Relaxed structures from a DFT study of Co(CO)3 adsorbed on Co/Si-terminated CoSi(100)

They can include metastable forms and reference structures, such as a clean host or a free molecule. Learned potentials proposed many of the starting structures, and made any amorphous part.

A slab (C3Co49O3Si48), relaxed in rev-vdW-DF2 with the first 48 atoms held:
103
Lattice="12.4992 0 0 -3.1248 9.3744 0 0 0 25" pbc="T T F"
Co 0 2.219 6
Co 6.25 2.219 6
Co 3.125 5.344 6
Co 9.374 5.344 6
Co 0 8.469 6
Co 6.25 8.469 6
Si 0.983 0 6.055
Si 7.232 0 6.055
Si 4.107 3.125 6.055
Si 10.357 3.125 6.055
Si 0.983 6.25 6.055
Si 7.232 6.25 6.055
Si 4.687 0.58 6.874
Si 10.937 0.58 6.874
Co 2.468 1.562 6.929
Co 8.718 1.562 6.929
Si 1.562 3.704 6.874
Si 7.812 3.704 6.874
Co -0.657 4.687 6.929
Co 5.593 4.687 6.929
Si -1.562 6.829 6.874
Si 4.687 6.829 6.874
Co 2.468 7.812 6.929
Co 8.718 7.812 6.929
Co 4.687 2.468 8.21
Co 10.937 2.468 8.21
Co 1.562 5.593 8.21
Co 7.812 5.593 8.21
Co -1.562 8.718 8.21
Co 4.687 8.718 8.21
Si 0.58 1.562 8.264
Si 6.829 1.562 8.264
Si 3.704 4.687 8.264
Si 9.954 4.687 8.264
Si 0.58 7.812 8.264
Si 6.829 7.812 8.264
Co 5.344 0 9.139
Co 11.594 0 9.139
Si 3.125 0.983 9.084
Si 9.374 0.983 9.084
Co 2.219 3.125 9.139
Co 8.469 3.125 9.139
Si 0 4.107 9.084
Si 6.25 4.107 9.084
Co -0.906 6.25 9.139
Co 5.344 6.25 9.139
Si 3.125 7.232 9.084
Si 9.374 7.232 9.084
Co 0.014 2.218 10.42
Co 6.263 2.214 10.424
Co 3.138 5.344 10.422
Co 9.387 5.338 10.427
Co 0.014 8.482 10.435
Co 6.262 8.46 10.426
Si 0.99 0.009 10.498
Si 4.114 3.127 10.49
Si 10.35 3.116 10.483
Si 7.236 6.245 10.496
Si 0.981 6.259 10.487
Si 4.107 9.372 10.495
Si 10.948 0.542 11.301
Si 4.696 0.575 11.312
Co 8.732 1.531 11.314
Si 1.579 3.713 11.278
Si 7.819 3.691 11.308
Co -0.665 4.684 11.313
Co 5.622 4.66 11.306
Si -1.548 6.82 11.317
Si 4.695 6.819 11.304
Co 2.486 7.783 11.311
Co 8.743 7.774 11.318
Co 2.466 1.587 11.368
Co 10.956 2.433 12.587
Co 4.729 2.485 12.607
Co 1.607 5.579 12.604
Co 7.874 5.615 12.623
Co -1.517 8.723 12.612
Co 4.725 8.73 12.61
Si 6.854 1.543 12.85
Si 3.749 4.675 12.814
Si 9.981 4.677 12.849
Si 0.614 7.821 12.806
Si 0.63 1.495 12.863
Si 6.854 7.79 12.851
Si -0.012 3.909 13.335
Co 8.463 3.069 13.409
Co 5.334 6.192 13.406
Co 2.202 9.322 13.417
Co 8.47 9.293 13.425
Si 9.455 0.915 13.472
Si 3.219 0.961 13.535
Si 6.342 4.074 13.482
Co -0.793 6.173 13.54
Si 3.206 7.177 13.484
Si 9.501 7.181 13.485
Co 2.249 3.114 13.559
Co 0.881 4.822 15.032
C -0.191 6.512 15.24
C 2.553 3.742 15.269
O 3.281 3.827 16.19
O -0.087 7.239 16.161
C 0.086 4.04 16.387
O -0.506 3.464 17.192

A slab (C3Co49O3Si48), relaxed in rev-vdW-DF2 with the first 48 atoms held:
103
Lattice="12.4992 0 0 -3.1248 9.3744 0 0 0 25" pbc="T T F"
Co 0 2.219 6
Co 6.25 2.219 6
Co 3.125 5.344 6
Co 9.374 5.344 6
Co 0 8.469 6
Co 6.25 8.469 6
Si 0.983 0 6.055
Si 7.232 0 6.055
Si 4.107 3.125 6.055
Si 10.357 3.125 6.055
Si 0.983 6.25 6.055
Si 7.232 6.25 6.055
Si 4.687 0.58 6.874
Si 10.937 0.58 6.874
Co 2.468 1.562 6.929
Co 8.718 1.562 6.929
Si 1.562 3.704 6.874
Si 7.812 3.704 6.874
Co -0.657 4.687 6.929
Co 5.593 4.687 6.929
Si -1.562 6.829 6.874
Si 4.687 6.829 6.874
Co 2.468 7.812 6.929
Co 8.718 7.812 6.929
Co 4.687 2.468 8.21
Co 10.937 2.468 8.21
Co 1.562 5.593 8.21
Co 7.812 5.593 8.21
Co -1.562 8.718 8.21
Co 4.687 8.718 8.21
Si 0.58 1.562 8.264
Si 6.829 1.562 8.264
Si 3.704 4.687 8.264
Si 9.954 4.687 8.264
Si 0.58 7.812 8.264
Si 6.829 7.812 8.264
Co 5.344 0 9.139
Co 11.594 0 9.139
Si 3.125 0.983 9.084
Si 9.374 0.983 9.084
Co 2.219 3.125 9.139
Co 8.469 3.125 9.139
Si 0 4.107 9.084
Si 6.25 4.107 9.084
Co -0.906 6.25 9.139
Co 5.344 6.25 9.139
Si 3.125 7.232 9.084
Si 9.374 7.232 9.084
Co 0.02 2.213 10.414
Co 6.259 2.213 10.423
Co 3.138 5.343 10.429
Co 9.396 5.345 10.427
Co 0.011 8.46 10.428
Co 6.257 8.481 10.435
Si 7.23 0.008 10.505
Si 4.109 3.118 10.497
Si 10.366 3.123 10.467
Si 0.983 6.252 10.491
Si 7.234 6.257 10.489
Si -2.136 9.363 10.488
Si 4.692 0.563 11.306
Si 10.946 0.576 11.287
Co 2.492 1.527 11.308
Si 1.579 3.688 11.297
Si 7.813 3.702 11.299
Co -0.626 4.664 11.3
Co 5.601 4.667 11.3
Si -1.552 6.804 11.345
Si 4.689 6.827 11.306
Co 2.479 7.783 11.318
Co 8.726 7.792 11.319
Co 8.71 1.588 11.354
Co 4.749 2.486 12.628
Co 10.987 2.484 12.574
Co 1.602 5.603 12.606
Co 7.833 5.573 12.593
Co -1.535 8.715 12.607
Co 4.728 8.75 12.629
Si 9.994 4.62 12.717
Si 0.621 1.543 12.842
Si 3.73 4.677 12.843
Si 6.855 7.797 12.846
Si 6.862 1.541 12.878
Si 0.58 7.748 12.878
Co 11.563 0.008 13.404
Co 2.234 3.057 13.396
Si 6.305 4.086 13.45
Co 5.33 6.202 13.417
Co 2.196 9.312 13.406
Si 3.215 0.919 13.464
Si 9.472 0.939 13.459
Si 0.133 4.016 13.469
Si 3.214 7.191 13.469
Si 9.377 7.324 13.532
Co 8.494 3.049 13.611
Co -0.867 6.071 13.557
Co 9.532 5.537 14.761
C 8.421 2.885 15.36
C -1.328 6.044 15.439
C 8.391 5.881 16.063
O -0.711 6.336 16.398
O 8.332 2.688 16.498
O 7.631 6.177 16.88

A slab (C3Co49O3Si48), relaxed in rev-vdW-DF2 with the first 48 atoms held:
103
Lattice="12.4992 0 0 -3.1248 9.3744 0 0 0 25" pbc="T T F"
Co 0 2.219 6
Co 6.25 2.219 6
Co 3.125 5.344 6
Co 9.374 5.344 6
Co 0 8.469 6
Co 6.25 8.469 6
Si 0.983 0 6.055
Si 7.232 0 6.055
Si 4.107 3.125 6.055
Si 10.357 3.125 6.055
Si 0.983 6.25 6.055
Si 7.232 6.25 6.055
Si 4.687 0.58 6.874
Si 10.937 0.58 6.874
Co 2.468 1.562 6.929
Co 8.718 1.562 6.929
Si 1.562 3.704 6.874
Si 7.812 3.704 6.874
Co -0.657 4.687 6.929
Co 5.593 4.687 6.929
Si -1.562 6.829 6.874
Si 4.687 6.829 6.874
Co 2.468 7.812 6.929
Co 8.718 7.812 6.929
Co 4.687 2.468 8.21
Co 10.937 2.468 8.21
Co 1.562 5.593 8.21
Co 7.812 5.593 8.21
Co -1.562 8.718 8.21
Co 4.687 8.718 8.21
Si 0.58 1.562 8.264
Si 6.829 1.562 8.264
Si 3.704 4.687 8.264
Si 9.954 4.687 8.264
Si 0.58 7.812 8.264
Si 6.829 7.812 8.264
Co 5.344 0 9.139
Co 11.594 0 9.139
Si 3.125 0.983 9.084
Si 9.374 0.983 9.084
Co 2.219 3.125 9.139
Co 8.469 3.125 9.139
Si 0 4.107 9.084
Si 6.25 4.107 9.084
Co -0.906 6.25 9.139
Co 5.344 6.25 9.139
Si 3.125 7.232 9.084
Si 9.374 7.232 9.084
Co 0.028 2.223 10.418
Co 6.257 2.211 10.422
Co 3.137 5.339 10.428
Co 9.384 5.339 10.424
Co 0.01 8.461 10.42
Co 6.257 8.481 10.436
Si 7.231 0.006 10.507
Si 4.109 3.119 10.498
Si 10.374 3.118 10.461
Si 0.981 6.243 10.504
Si 7.23 6.261 10.496
Si -2.139 9.371 10.485
Si 4.694 0.559 11.303
Si 10.949 0.576 11.286
Co 2.493 1.525 11.307
Si 1.588 3.691 11.296
Si 7.801 3.7 11.293
Co -0.628 4.669 11.336
Co 5.603 4.671 11.302
Si -1.569 6.822 11.307
Si 4.686 6.829 11.307
Co 2.477 7.776 11.318
Co 8.721 7.796 11.322
Co 8.711 1.588 11.352
Co 4.75 2.482 12.624
Co 10.999 2.482 12.569
Co 1.59 5.586 12.636
Co 7.82 5.564 12.616
Co -1.53 8.72 12.595
Co 4.728 8.748 12.633
Si 9.953 4.59 12.651
Si 3.729 4.681 12.85
Si 6.861 1.536 12.874
Si 0.625 1.552 12.857
Si 0.584 7.751 12.87
Si 6.861 7.795 12.863
Co 11.568 0.005 13.402
Co 2.258 3.053 13.388
Co 5.325 6.206 13.417
Co 2.197 9.307 13.404
Si 3.22 0.91 13.456
Si 9.479 0.937 13.451
Si 6.285 4.082 13.455
Co -0.943 6.158 13.518
Si 3.21 7.186 13.471
Si 9.409 7.323 13.541
Co 8.483 3.046 13.611
Si 0.171 3.993 13.56
Co 9.501 5.459 14.717
C -1.262 5.064 14.997
C 8.385 2.831 15.353
O -0.551 4.09 15.372
C 8.472 5.763 16.135
O 8.278 2.594 16.481
O 7.82 6.002 17.056

A slab (C3Co49O3Si48), relaxed in rev-vdW-DF2 with the first 48 atoms held:
103
Lattice="12.4992 0 0 -3.1248 9.3744 0 0 0 25" pbc="T T F"
Co 0 2.219 6
Co 6.25 2.219 6
Co 3.125 5.344 6
Co 9.374 5.344 6
Co 0 8.469 6
Co 6.25 8.469 6
Si 0.983 0 6.055
Si 7.232 0 6.055
Si 4.107 3.125 6.055
Si 10.357 3.125 6.055
Si 0.983 6.25 6.055
Si 7.232 6.25 6.055
Si 4.687 0.58 6.874
Si 10.937 0.58 6.874
Co 2.468 1.562 6.929
Co 8.718 1.562 6.929
Si 1.562 3.704 6.874
Si 7.812 3.704 6.874
Co -0.657 4.687 6.929
Co 5.593 4.687 6.929
Si -1.562 6.829 6.874
Si 4.687 6.829 6.874
Co 2.468 7.812 6.929
Co 8.718 7.812 6.929
Co 4.687 2.468 8.21
Co 10.937 2.468 8.21
Co 1.562 5.593 8.21
Co 7.812 5.593 8.21
Co -1.562 8.718 8.21
Co 4.687 8.718 8.21
Si 0.58 1.562 8.264
Si 6.829 1.562 8.264
Si 3.704 4.687 8.264
Si 9.954 4.687 8.264
Si 0.58 7.812 8.264
Si 6.829 7.812 8.264
Co 5.344 0 9.139
Co 11.594 0 9.139
Si 3.125 0.983 9.084
Si 9.374 0.983 9.084
Co 2.219 3.125 9.139
Co 8.469 3.125 9.139
Si 0 4.107 9.084
Si 6.25 4.107 9.084
Co -0.906 6.25 9.139
Co 5.344 6.25 9.139
Si 3.125 7.232 9.084
Si 9.374 7.232 9.084
Co 0.014 2.221 10.425
Co 6.262 2.213 10.428
Co 3.139 5.345 10.427
Co 9.392 5.349 10.422
Co 0.018 8.469 10.425
Co 6.262 8.467 10.425
Si 0.98 0 10.487
Si 4.108 3.124 10.495
Si 10.361 3.125 10.485
Si 7.231 6.247 10.49
Si 0.987 6.253 10.495
Si 4.11 9.371 10.496
Si 4.695 0.569 11.305
Si 10.957 0.564 11.321
Co 2.484 1.54 11.302
Co 8.739 1.531 11.313
Si 1.569 3.704 11.301
Si 7.824 3.682 11.303
Co -0.642 4.672 11.318
Co 5.609 4.661 11.312
Si -1.537 6.817 11.304
Si 4.699 6.822 11.305
Co 2.49 7.786 11.317
Co 8.719 7.796 11.337
Co 4.731 2.484 12.614
Co 10.979 2.487 12.596
Co 1.609 5.616 12.616
Co 7.846 5.582 12.6
Co -1.51 8.722 12.587
Co 4.752 8.746 12.621
Si 6.857 1.547 12.842
Si 0.607 1.57 12.812
Si 9.998 4.643 12.849
Si 3.738 4.673 12.852
Si 0.609 7.797 12.872
Si 6.869 7.803 12.852
Co 2.205 3.079 13.4
Co 8.47 3.053 13.421
Co -0.904 6.207 13.442
Co 5.345 6.202 13.407
Si 9.422 7.068 13.415
Co 2.215 9.323 13.408
Si 3.196 0.934 13.463
Si 9.498 0.941 13.468
Si 0.09 4.076 13.492
Si 6.337 4.057 13.469
Si 3.231 7.197 13.472
Co 8.547 9.326 13.525
Co -2.222 8.25 15.068
C 12.11 0.298 15.344
C -0.865 8.902 16.021
O 11.823 1.001 16.24
C 9.72 7.052 16.209
O -0.024 9.208 16.751
O 9.348 6.28 16.982

A slab (C3Co49O3Si48), relaxed in rev-vdW-DF2 with the first 48 atoms held:
103
Lattice="12.4992 0 0 -3.1248 9.3744 0 0 0 25" pbc="T T F"
Co 0 2.219 6
Co 6.25 2.219 6
Co 3.125 5.344 6
Co 9.374 5.344 6
Co 0 8.469 6
Co 6.25 8.469 6
Si 0.983 0 6.055
Si 7.232 0 6.055
Si 4.107 3.125 6.055
Si 10.357 3.125 6.055
Si 0.983 6.25 6.055
Si 7.232 6.25 6.055
Si 4.687 0.58 6.874
Si 10.937 0.58 6.874
Co 2.468 1.562 6.929
Co 8.718 1.562 6.929
Si 1.562 3.704 6.874
Si 7.812 3.704 6.874
Co -0.657 4.687 6.929
Co 5.593 4.687 6.929
Si -1.562 6.829 6.874
Si 4.687 6.829 6.874
Co 2.468 7.812 6.929
Co 8.718 7.812 6.929
Co 4.687 2.468 8.21
Co 10.937 2.468 8.21
Co 1.562 5.593 8.21
Co 7.812 5.593 8.21
Co -1.562 8.718 8.21
Co 4.687 8.718 8.21
Si 0.58 1.562 8.264
Si 6.829 1.562 8.264
Si 3.704 4.687 8.264
Si 9.954 4.687 8.264
Si 0.58 7.812 8.264
Si 6.829 7.812 8.264
Co 5.344 0 9.139
Co 11.594 0 9.139
Si 3.125 0.983 9.084
Si 9.374 0.983 9.084
Co 2.219 3.125 9.139
Co 8.469 3.125 9.139
Si 0 4.107 9.084
Si 6.25 4.107 9.084
Co -0.906 6.25 9.139
Co 5.344 6.25 9.139
Si 3.125 7.232 9.084
Si 9.374 7.232 9.084
Co 0.011 2.211 10.424
Co 6.259 2.236 10.435
Co 3.133 5.338 10.422
Co 9.394 5.337 10.418
Co 0.015 8.462 10.424
Co 6.265 8.468 10.414
Si 7.231 0.015 10.478
Si 4.106 3.133 10.509
Si 10.361 3.111 10.5
Si 0.983 6.241 10.5
Si 7.245 6.244 10.48
Si -2.145 9.369 10.501
Si 4.689 0.575 11.305
Si 10.945 0.568 11.315
Co 2.478 1.527 11.317
Co 8.718 1.551 11.298
Si 1.572 3.685 11.303
Si 7.824 3.704 11.301
Co -0.628 4.642 11.313
Si -1.55 6.807 11.301
Si 4.682 6.826 11.303
Co 2.484 7.792 11.297
Co 8.749 7.785 11.315
Co 5.587 4.71 11.36
Co 10.955 2.443 12.627
Co 4.727 2.488 12.629
Co 1.637 5.61 12.628
Co 7.868 5.608 12.596
Co -1.517 8.716 12.614
Co 4.725 8.753 12.582
Si 6.8 7.777 12.674
Si 0.611 7.8 12.842
Si 0.582 1.503 12.874
Si 6.861 1.552 12.872
Si 3.748 4.664 12.887
Si 10.001 4.659 12.854
Co 2.205 3.057 13.399
Co 8.449 3.104 13.417
Co -0.863 6.17 13.387
Si 3.202 7.221 13.437
Co 2.215 9.322 13.412
Si 3.212 0.929 13.468
Si 0.1 4.032 13.46
Si 6.354 4.049 13.471
Si 9.555 7.134 13.54
Co 8.414 9.252 13.49
Si 9.368 1.009 13.559
Co 5.389 6.17 13.61
Co 7.704 7.266 14.766
C 7.401 9.039 15.009
O 9.539 0.362 15.39
C 5.186 6.146 15.356
C 8.08 6.297 16.206
O 4.921 6.095 16.483
O 8.381 5.7 17.145

A slab (C3Co49O3Si48), relaxed in rev-vdW-DF2 with the first 48 atoms held:
103
Lattice="12.4992 0 0 -3.1248 9.3744 0 0 0 25" pbc="T T F"
Co 0 2.219 6
Co 6.25 2.219 6
Co 3.125 5.344 6
Co 9.374 5.344 6
Co 0 8.469 6
Co 6.25 8.469 6
Si 0.983 0 6.055
Si 7.232 0 6.055
Si 4.107 3.125 6.055
Si 10.357 3.125 6.055
Si 0.983 6.25 6.055
Si 7.232 6.25 6.055
Si 4.687 0.58 6.874
Si 10.937 0.58 6.874
Co 2.468 1.562 6.929
Co 8.718 1.562 6.929
Si 1.562 3.704 6.874
Si 7.812 3.704 6.874
Co -0.657 4.687 6.929
Co 5.593 4.687 6.929
Si -1.562 6.829 6.874
Si 4.687 6.829 6.874
Co 2.468 7.812 6.929
Co 8.718 7.812 6.929
Co 4.687 2.468 8.21
Co 10.937 2.468 8.21
Co 1.562 5.593 8.21
Co 7.812 5.593 8.21
Co -1.562 8.718 8.21
Co 4.687 8.718 8.21
Si 0.58 1.562 8.264
Si 6.829 1.562 8.264
Si 3.704 4.687 8.264
Si 9.954 4.687 8.264
Si 0.58 7.812 8.264
Si 6.829 7.812 8.264
Co 5.344 0 9.139
Co 11.594 0 9.139
Si 3.125 0.983 9.084
Si 9.374 0.983 9.084
Co 2.219 3.125 9.139
Co 8.469 3.125 9.139
Si 0 4.107 9.084
Si 6.25 4.107 9.084
Co -0.906 6.25 9.139
Co 5.344 6.25 9.139
Si 3.125 7.232 9.084
Si 9.374 7.232 9.084
Co 0.005 2.226 10.428
Co 6.274 2.208 10.411
Co 3.146 5.338 10.417
Co 9.389 5.337 10.422
Co 0.01 8.485 10.428
Co 6.254 8.458 10.432
Si 0.982 0.016 10.504
Si 4.121 3.105 10.464
Si 10.359 3.122 10.507
Si 7.236 6.244 10.489
Si 0.985 6.276 10.475
Si 4.107 9.363 10.497
Si 4.686 0.565 11.306
Si 10.942 0.564 11.308
Co 8.739 1.524 11.313
Si 1.563 3.698 11.279
Si 7.829 3.687 11.301
Co -0.664 4.699 11.348
Co 5.641 4.659 11.293
Si -1.552 6.832 11.302
Si 4.683 6.811 11.344
Co 2.478 7.793 11.319
Co 8.721 7.783 11.303
Co 2.456 1.584 11.36
Co 4.743 2.469 12.573
Co 11.002 2.472 12.637
Si 3.767 4.607 12.643
Co 1.591 5.575 12.556
Co 7.874 5.61 12.623
Co -1.526 8.719 12.615
Co 4.702 8.728 12.629
Si 6.857 1.542 12.848
Si 6.814 7.763 12.847
Si 0.64 1.527 12.933
Si 9.982 4.653 12.867
Si 0.603 7.794 12.856
Co 8.471 3.059 13.4
Si 0.095 4.046 13.448
Si 9.447 7.189 13.435
Co 8.45 9.298 13.412
Co 2.173 9.36 13.428
Si 9.461 0.92 13.467
Si 3.199 0.973 13.509
Si 6.362 4.043 13.469
Co 5.318 6.148 13.481
Co 2.249 3.122 13.573
Co -0.868 6.137 13.552
Si 3.142 7.269 13.566
Co 3.099 5.254 14.65
C -0.791 6.263 15.3
C 2.423 3.58 15.409
C 4.258 5.651 15.89
O -0.729 6.367 16.448
O 2.196 3.157 16.479
O 5.057 5.908 16.69
